Relaxed surfaces of Hg2SSe (P3121)

Miller indices refer to the conventional cell with roughly a = 4.2 Å, c = 19.3 Å. A slab's termination, or an adsorbate's site, needn't be the most stable one. Unless it was free, the lattice is the bulk crystal's, which may come from another functional.

A (10-10) slab (18 Hg, 9 S and 9 Se atoms), relaxed in r2SCAN+rVV10:
36
Lattice="4.2361 0 0 0 19.3058 0 0 0 25.2282" pbc="T T F"
Se 1.049 9.485 6.989
S 1.087 19.253 7.056
Hg 2.719 1.434 7.929
Hg 2.716 11.051 7.964
Se 4.22 3.215 8.794
S 4.126 12.729 8.897
Hg 1.061 17.757 8.866
Hg 1.02 8.008 8.962
Hg 2.645 14.322 9.846
Hg 2.666 4.798 9.919
Se 1.028 16.045 10.647
S 1.076 6.403 10.712
S 3.2 0.03 10.762
Se 3.153 9.618 10.825
Hg 0.597 1.633 11.482
Hg 0.585 11.317 11.582
Hg 3.059 17.77 12.547
Se 2.162 3.218 12.614
S 2.074 12.871 12.614
Hg 3.059 7.971 12.682
Hg 0.585 14.424 13.646
Hg 0.597 4.803 13.746
Se 3.153 16.123 14.403
S 1.076 0.032 14.516
S 3.2 6.405 14.466
Se 1.028 9.696 14.581
Hg 2.666 1.638 15.309
Hg 2.645 11.419 15.382
S 4.126 13.012 16.331
Hg 1.02 17.733 16.266
Se 4.22 3.22 16.434
Hg 1.061 7.984 16.362
Hg 2.719 5.001 17.299
Hg 2.716 14.69 17.264
S 1.087 6.489 18.172
Se 1.049 16.256 18.239

A (01-14) slab (24 Hg, 12 S and 12 Se atoms), relaxed in r2SCAN+rVV10:
48
Lattice="4.2361 0 0 0 24.2496 0 0 0 23.9057" pbc="T T F"
Se 3.278 18.175 6.327
S 3.528 6.472 6.425
Hg 0.681 4.639 7.028
Hg 0.524 16.363 7.159
Se 2.204 2.716 7.414
Hg 0.7 0.761 7.731
S 2.049 14.625 7.685
Hg 0.677 12.692 7.881
Hg 0.178 19.641 7.937
S 3.307 23.302 7.925
Se 3.228 10.875 8.019
Hg 0.256 7.794 8.099
Se 1.206 20.715 9.912
S 1.162 8.553 10.155
Hg 3.216 23.127 10.295
Se 0.058 4.841 10.358
Hg 2.75 2.86 10.522
Hg 3.129 10.805 10.521
S 4.197 16.937 10.488
Hg 2.649 18.772 10.546
Hg 2.681 6.75 10.638
Hg 2.746 15.028 10.694
S 1.115 1.166 10.985
Se 1.077 13.216 11.124
Se 3.195 22.817 12.782
S 3.233 10.617 12.921
Hg 0.628 21.004 13.211
Hg 0.563 5.033 13.268
Hg 1.011 0.978 13.385
Hg 0.632 8.923 13.384
Hg 0.531 17.261 13.359
S 2.079 19.096 13.418
Se 2.176 6.942 13.548
Hg 1.098 12.906 13.61
S 3.28 3.23 13.751
Se 3.324 15.318 13.993
Hg 2.374 3.989 15.807
Se 1.11 0.909 15.887
S 1.189 12.73 15.98
Hg 2.296 16.392 15.969
Hg 2.796 23.34 16.025
Hg 2.818 11.022 16.175
S 4.167 21.408 16.221
Se 0.086 9.067 16.492
Hg 2.642 19.669 16.747
Hg 2.799 7.144 16.878
S 1.41 5.311 17.481
Se 1.16 17.858 17.579

A (11-20) slab (30 Hg, 15 S and 15 Se atoms), relaxed in r2SCAN+rVV10 with the first 24 atoms held:
60
Lattice="7.3371 0 0 0 19.3058 0 0 0 26.0057" pbc="T T F"
Hg 4.728 4.867 11.036
Hg 2.609 8.003 11.036
Hg 4.735 14.439 11.024
Hg 2.602 17.738 11.024
Hg 7.33 1.568 11.306
Hg 0.007 11.302 11.306
S 5.522 0 11.486
Se 1.876 3.218 11.451
Se 5.461 9.653 11.451
S 1.815 12.871 11.486
S 3.669 6.435 12.512
Se 3.669 16.088 12.582
Hg 1.067 14.439 13.142
Hg 6.27 17.738 13.142
Hg 1.06 4.867 13.154
Hg 6.277 8.003 13.154
Hg 3.662 1.568 13.424
Hg 3.675 11.302 13.424
S 1.853 0 13.604
Se 5.544 3.218 13.569
Se 1.793 9.653 13.569
S 5.484 12.871 13.604
S 0 6.435 14.63
Se 0 16.088 14.7
Se 1.85 3.223 7.125
Se 5.488 9.648 7.125
S 5.549 0.055 7.252
Hg 0 1.599 7.293
Hg 0 11.272 7.293
S 1.788 12.816 7.252
Hg 0.915 4.752 8.839
Hg 6.422 8.118 8.839
Hg 0.901 14.318 8.842
Hg 6.436 17.858 8.842
Hg 3.645 1.575 9.146
Hg 3.692 11.296 9.146
Se 5.464 3.286 9.27
Se 1.873 9.585 9.27
S 5.457 12.9 9.363
S 1.88 19.276 9.363
S 0 6.435 10.269
Se 0 16.088 10.336
Hg 4.63 4.918 15.148
Hg 2.707 7.953 15.148
Hg 4.64 14.491 15.157
Hg 2.697 17.685 15.157
Hg 7.331 1.558 15.691
Hg 0.006 11.313 15.691
Se 1.848 3.191 15.836
Se 5.489 9.68 15.836
S 1.754 12.905 15.802
S 5.583 19.271 15.802
S 3.669 6.435 16.702
Se 3.669 16.088 16.81
Hg 0.916 4.93 17.333
Hg 6.421 7.94 17.333
Hg 0.929 14.534 17.335
Hg 6.408 17.642 17.335
S 0 6.435 18.872
Se 0 16.088 19.001

A (0001) slab (12 Hg, 6 S and 6 Se atoms), relaxed in r2SCAN+rVV10 with the first 14 atoms held:
24
Lattice="4.2361 0 0 0 7.3371 0 0 0 33.4458" pbc="T T F"
Se 2.166 0 11.856
Se 0.048 3.669 11.856
Hg 2.726 2.602 13.505
Hg 0.608 6.27 13.505
S 1.07 1.853 15.073
S 3.188 5.522 15.073
Hg 0.89 3.662 16.641
Hg 3.008 7.33 16.641
Se 3.153 1.876 18.291
Se 1.035 5.544 18.291
Hg 0.62 1.06 19.941
Hg 2.738 4.728 19.941
S 2.096 0 21.509
S 4.214 3.669 21.509
Hg 2.454 7.06 8.168
S 3.617 1.754 8.323
S 1.275 5.036 8.26
Hg 2.746 4.345 9.995
Hg 0.583 1.115 10.281
Hg 2.738 2.567 23.02
Hg 0.603 6.653 23.26
Se 1.621 1.823 25.115
Se 3.269 6.012 25.082
Hg 0.315 3.912 25.222

A (10-13) slab (48 Hg, 24 S and 24 Se atoms), relaxed in r2SCAN+rVV10 with the first 34 atoms held:
96
Lattice="8.4721 0 0 2.118 22.2225 0 0 0 27.096" pbc="T T F"
Hg 2.726 16.846 11.804
Hg 6.962 16.846 11.804
Se 1.035 3.864 11.919
Se 5.271 3.864 11.919
S 2.096 7.548 11.954
S 6.332 7.548 11.954
Se 5.271 11.231 11.99
Se 9.507 11.231 11.99
Hg 4.844 20.472 12.105
Hg 9.08 20.472 12.105
Hg 0.89 1.499 12.737
Hg 5.126 1.499 12.737
Hg 2.738 4.894 13.444
Hg 6.974 4.894 13.444
Se 4.284 17.75 13.548
Se 8.52 17.75 13.548
S 3.188 21.464 13.531
S 7.424 21.464 13.531
S 3.188 14.037 13.565
S 7.424 14.037 13.565
Hg 4.856 8.385 13.652
Hg 9.092 8.385 13.652
Hg 3.008 11.779 14.359
Hg 7.244 11.779 14.359
Hg 4.844 15.029 14.991
Hg 9.08 15.029 14.991
Se 3.153 2.048 15.106
Se 7.389 2.048 15.106
S 4.214 5.731 15.142
S 8.45 5.731 15.142
Se 3.153 9.414 15.177
Se 7.389 9.414 15.177
Hg 2.726 18.655 15.292
Hg 6.962 18.655 15.292
Se 7.951 21.234 6.784
S 7.34 17.543 7.229
S 3.16 17.772 7.183
Hg 3.429 15.501 7.746
Se 3.742 13.064 8.01
Hg 7.31 15.325 8.016
Hg 1.31 12.792 8.187
Hg 5.687 9.237 8.323
S 3.358 9.277 8.262
Hg 6.341 22.194 8.422
Se 7.343 12.891 8.479
Se 7.435 5.701 8.645
S 8.022 9.29 8.612
Hg 9.014 18.465 8.644
Hg 9.378 22.071 8.624
Se 3.196 5.697 8.677
Hg 4.857 18.545 8.652
Hg 3.088 3.363 9.477
Hg 7.42 3.44 9.626
S 2.949 1.067 10.07
Hg 0.683 6.693 10.18
Hg 4.914 6.56 10.27
Se 2.085 19.622 10.257
Se 6.367 19.576 10.343
Hg 2.736 10.191 10.375
S 5.284 15.831 10.41
S 9.561 15.819 10.384
S 7.546 1.229 10.513
Hg 7.242 10.28 10.688
Hg 5.199 13.556 11.123
Hg 9.361 13.641 11.331
Hg 5.151 21.868 15.741
Hg 9.42 21.936 15.989
Hg 5.11 2.909 16.468
S 5.421 12.014 16.585
Hg 0.536 3.156 16.749
Se 2.137 15.94 16.743
S 5.319 19.684 16.7
S 9.524 19.664 16.692
Hg 2.782 6.744 16.8
Se 6.323 15.869 16.839
Hg 7.043 6.592 16.912
S 9.286 12.283 17.045
Hg 5.304 9.805 17.481
Hg 0.969 9.984 17.614
Se 1.082 7.646 18.393
Se 5.322 7.544 18.463
Hg 5.177 13.417 18.463
Hg 9.097 16.938 18.451
Hg 4.781 17.029 18.454
Se 1.013 0.405 18.649
S 5.837 3.892 18.55
Hg 2.132 13.349 18.676
Hg 3.513 4.131 18.756
S 1.188 4.183 18.799
Hg 3.46 0.417 18.863
Se 5.894 0.162 19.049
Hg 3.088 20.185 19.078
Hg 7.676 19.954 19.349
S 7.399 17.689 19.929
S 3.108 17.966 19.862
Se 3.768 14.283 20.305

A (10-12) slab (18 Hg, 9 S and 9 Se atoms), relaxed in r2SCAN+rVV10 with the first 18 atoms held:
36
Lattice="4.2361 0 0 0 20.653 0 0 0 26.6783" pbc="T T F"
Hg 2.726 2.867 11.493
Hg 0.62 13.12 11.458
Hg 0.89 6.176 11.616
Hg 3.008 16.583 11.633
Hg 2.738 9.638 11.791
Hg 0.608 19.891 11.756
S 1.07 4.067 12.75
Se 3.153 14.372 12.806
Se 2.166 0.401 13.339
S 4.214 10.728 13.339
Se 3.153 7.083 13.872
S 1.07 17.388 13.928
Hg 0.608 1.564 14.922
Hg 2.738 11.817 14.887
Hg 3.008 4.872 15.046
Hg 0.89 15.28 15.062
Hg 0.62 8.335 15.22
Hg 2.726 18.588 15.185
S 0.914 20.028 7.06
Hg 0.64 17.94 8.107
Hg 2.575 0.38 8.445
Se 0.818 15.595 8.895
Hg 3.139 13.948 9.054
S 1.89 12.021 9.738
Se 4.169 1.697 9.839
Se 1.035 8.359 10.423
S 3.107 18.697 10.539
S 3.107 2.759 16.139
Se 1.035 13.097 16.256
Se 4.169 19.759 16.839
S 1.89 9.434 16.94
Hg 3.139 7.507 17.624
Se 0.818 5.861 17.783
Hg 2.575 0.422 18.233
Hg 0.64 3.515 18.572
S 0.914 1.427 19.618

A (10-14) slab (24 Hg, 12 S and 12 Se atoms), relaxed in r2SCAN+rVV10 with the first 20 atoms held:
48
Lattice="4.2361 0 0 0 24.2496 0 0 0 25.1576" pbc="T T F"
Se 1.035 2.16 10.599
S 1.07 14.248 10.647
S 2.096 5.807 11.118
Hg 0.89 11.906 11.138
Se 2.166 17.932 11.118
Hg 0.89 23.957 11.099
Se 1.035 9.453 11.638
S 1.07 21.615 11.59
Hg 2.738 2.98 12.246
Hg 2.726 15.044 12.192
Hg 0.62 6.414 12.911
Hg 0.608 18.599 12.966
Se 3.153 24.19 13.519
S 3.188 12.029 13.567
S 4.214 3.587 14.039
Se 0.048 15.712 14.039
Hg 3.008 21.737 14.02
Hg 3.008 9.686 14.058
S 3.188 19.395 14.511
Se 3.153 7.233 14.559
Se 3.123 4.499 7.605
S 3.109 16.546 7.741
Se 4.144 20.281 7.988
Hg 1.214 22.435 8.014
S 4.148 8.071 8.081
Hg 1.201 10.102 8.056
Hg 2.914 2.086 8.161
Hg 2.894 14.238 8.243
Se 3.115 11.749 8.316
S 3.094 23.952 8.289
Hg 0.704 5.213 9.202
Hg 0.65 17.268 9.194
Hg 2.859 8.467 10.098
Hg 2.796 20.709 10.079
Hg 0.741 0.927 15.059
Hg 0.678 12.934 15.078
Hg 2.822 4.18 15.956
Hg 2.768 16.375 15.963
Se 0.997 21.894 16.841
S 0.976 9.691 16.869
Hg 0.776 19.405 16.915
Hg 0.796 7.308 16.997
S 2.03 1.323 17.076
Hg 3.332 11.208 17.144
Hg 3.319 23.542 17.101
Se 2.026 13.362 17.169
S 0.991 17.097 17.417
Se 1.005 4.894 17.553
